Relaxed structures: Rb2PdF3Br

In Rb2PdF3Br, a fraction x of the Rb atoms was replaced by Tl. Every composition used one cell of 7 atoms with 2 of these sites, and the atoms and the lattice relaxed.

Rb2PdF3Br (Amm2), relaxed in AM05 (Quantum ESPRESSO):
{"group": "Amm2", "cell": {"a": 3.926, "b": 10.233, "c": 8.31}, "sites": [["Br", "2b", 0.5, 0, 0.5684], ["F", "2b", 0.5, 0, 0.0375], ["F", "4e", 0.5, 0.1935, 0.2746], ["Pd", "2b", 0.5, 0, 0.2813], ["Rb", "4d", 0, 0.2114, 0.0031]]}

Rb2PdF3Br (Amm2), relaxed in GAM (VASP):
{"group": "Amm2", "cell": {"a": 3.93, "b": 10.602, "c": 7.996}, "sites": [["Br", "2b", 0.5, 0, 0.591], ["F", "2b", 0.5, 0, 0.027], ["F", "4e", 0.5, 0.1906, 0.2769], ["Pd", "2b", 0.5, 0, 0.2873], ["Rb", "4d", 0, 0.2015, 0.9918]]}

Rb2PdF3Br (Amm2), relaxed in r2SCAN+SOC (our DFT code):
{"group": "Amm2", "cell": {"a": 3.86, "b": 10.301, "c": 7.949}, "sites": [["Br", "2b", 0.5, 0, 0.5872], ["F", "2b", 0.5, 0, 0.0303], ["F", "4e", 0.5, 0.1916, 0.2742], ["Pd", "2b", 0.5, 0, 0.2842], ["Rb", "4d", 0, 0.2064, 0.9963]]}

Rb2PdF3Br (Amm2), relaxed in r2SCAN0 (our DFT code):
{"group": "Amm2", "cell": {"a": 3.832, "b": 10.298, "c": 7.964}, "sites": [["Br", "2b", 0.5, 0, 0.5852], ["F", "2b", 0.5, 0, 0.0334], ["F", "4e", 0.5, 0.1897, 0.2746], ["Pd", "2b", 0.5, 0, 0.2842], ["Rb", "4d", 0, 0.2064, 0.9953]]}

RbTlPdF3Br (Pm), relaxed in PBEsol (our DFT code):
{"group": "Pm", "cell": {"a": 6.367, "b": 3.826, "c": 6.503, "beta": 101.27}, "sites": [["Br", "1b", 0.4189, 0.5, 0.4375], ["F", "1b", 0.5323, 0.5, 0.9293], ["F", "1b", 0.918, 0.5, 0.525], ["F", "1b", 0.9698, 0.5, 0.9627], ["Pd", "1b", 0.7185, 0.5, 0.721], ["Rb", "1a", 0.7889, 0, 0.2072], ["Tl", "1a", 0.211, 0, 0.7746]]}

RbTlPdF3Br (Pm), relaxed in AM05 (Quantum ESPRESSO):
{"group": "Pm", "cell": {"a": 6.478, "b": 3.889, "c": 6.611, "beta": 100.4}, "sites": [["Br", "1b", 0.4249, 0.5, 0.4463], ["F", "1b", 0.5335, 0.5, 0.9285], ["F", "1b", 0.9164, 0.5, 0.525], ["F", "1b", 0.9661, 0.5, 0.9574], ["Pd", "1b", 0.7191, 0.5, 0.7214], ["Rb", "1a", 0.7867, 0, 0.2061], ["Tl", "1a", 0.2109, 0, 0.7727]]}

RbTlPdF3Br (Pm), relaxed in GAM (VASP):
{"group": "Pm", "cell": {"a": 6.639, "b": 3.957, "c": 6.651, "beta": 105.21}, "sites": [["Br", "1b", 0.4094, 0.5, 0.4155], ["F", "1b", 0.5346, 0.5, 0.9176], ["F", "1b", 0.9091, 0.5, 0.5267], ["F", "1b", 0.9735, 0.5, 0.9699], ["Pd", "1b", 0.713, 0.5, 0.7131], ["Rb", "1a", 0.8066, 0, 0.2093], ["Tl", "1a", 0.2112, 0, 0.8053]]}

RbTlPdF3Br (Pm), relaxed in r2SCAN+SOC (our DFT code):
{"group": "Pm", "cell": {"a": 6.396, "b": 3.851, "c": 6.535, "beta": 103.59}, "sites": [["Br", "1b", 0.4085, 0.5, 0.4239], ["F", "1b", 0.534, 0.5, 0.9245], ["F", "1b", 0.915, 0.5, 0.5291], ["F", "1b", 0.9731, 0.5, 0.9663], ["Pd", "1b", 0.7159, 0.5, 0.7185], ["Rb", "1a", 0.7993, 0, 0.2095], ["Tl", "1a", 0.2117, 0, 0.7856]]}

RbTlPdF3Br (Pm), relaxed in r2SCAN0 (our DFT code):
{"group": "Pm", "cell": {"a": 6.454, "b": 3.835, "c": 6.522, "beta": 103.38}, "sites": [["Br", "1b", 0.4124, 0.5, 0.4258], ["F", "1b", 0.5369, 0.5, 0.9223], ["F", "1b", 0.9116, 0.5, 0.53], ["F", "1b", 0.9677, 0.5, 0.963], ["Pd", "1b", 0.7159, 0.5, 0.7179], ["Rb", "1a", 0.7988, 0, 0.2102], ["Tl", "1a", 0.2142, 0, 0.7881]]}

Tl2PdF3Br (Amm2), relaxed in PBEsol (our DFT code):
{"group": "Amm2", "cell": {"a": 3.808, "b": 9.781, "c": 8.207}, "sites": [["Br", "2b", 0.5, 0, 0.5687], ["F", "2b", 0.5, 0, 0.0334], ["F", "4e", 0.5, 0.2011, 0.2735], ["Pd", "2b", 0.5, 0, 0.2788], ["Tl", "4d", 0, 0.2166, 0.0073]]}

Tl2PdF3Br (Amm2), relaxed in r2SCAN (our DFT code):
{"group": "Amm2", "cell": {"a": 3.857, "b": 10.056, "c": 7.963}, "sites": [["Br", "2b", 0.5, 0, 0.5842], ["F", "2b", 0.5, 0, 0.0285], ["F", "4e", 0.5, 0.1963, 0.2749], ["Pd", "2b", 0.5, 0, 0.2825], ["Tl", "4d", 0, 0.21, 0.9989]]}

Tl2PdF3Br (Amm2), relaxed in GAM (VASP) (doubtful: it relaxed to a cell whose proportions differ from the given one's by over 8%):
{"group": "Amm2", "cell": {"a": 3.988, "b": 10.516, "c": 8.119}, "sites": [["Br", "2b", 0.5, 0, 0.5859], ["F", "2b", 0.5, 0, 0.0297], ["F", "4e", 0.5, 0.1924, 0.28], ["Pd", "2b", 0.5, 0, 0.2874], ["Tl", "4d", 0, 0.2026, 0.9898]]}

Tl2PdF3Br (Amm2), relaxed in r2SCAN+SOC (our DFT code):
{"group": "Amm2", "cell": {"a": 3.85, "b": 10.023, "c": 7.992}, "sites": [["Br", "2b", 0.5, 0, 0.5828], ["F", "2b", 0.5, 0, 0.0289], ["F", "4e", 0.5, 0.1969, 0.2747], ["Pd", "2b", 0.5, 0, 0.282], ["Tl", "4d", 0, 0.2109, 0.9998]]}

Tl2PdF3Br (Amm2), relaxed in r2SCAN0 (our DFT code):
{"group": "Amm2", "cell": {"a": 3.845, "b": 10.075, "c": 8.063}, "sites": [["Br", "2b", 0.5, 0, 0.5797], ["F", "2b", 0.5, 0, 0.0347], ["F", "4e", 0.5, 0.1939, 0.2754], ["Pd", "2b", 0.5, 0, 0.2827], ["Tl", "4d", 0, 0.2113, 0.9974]]}
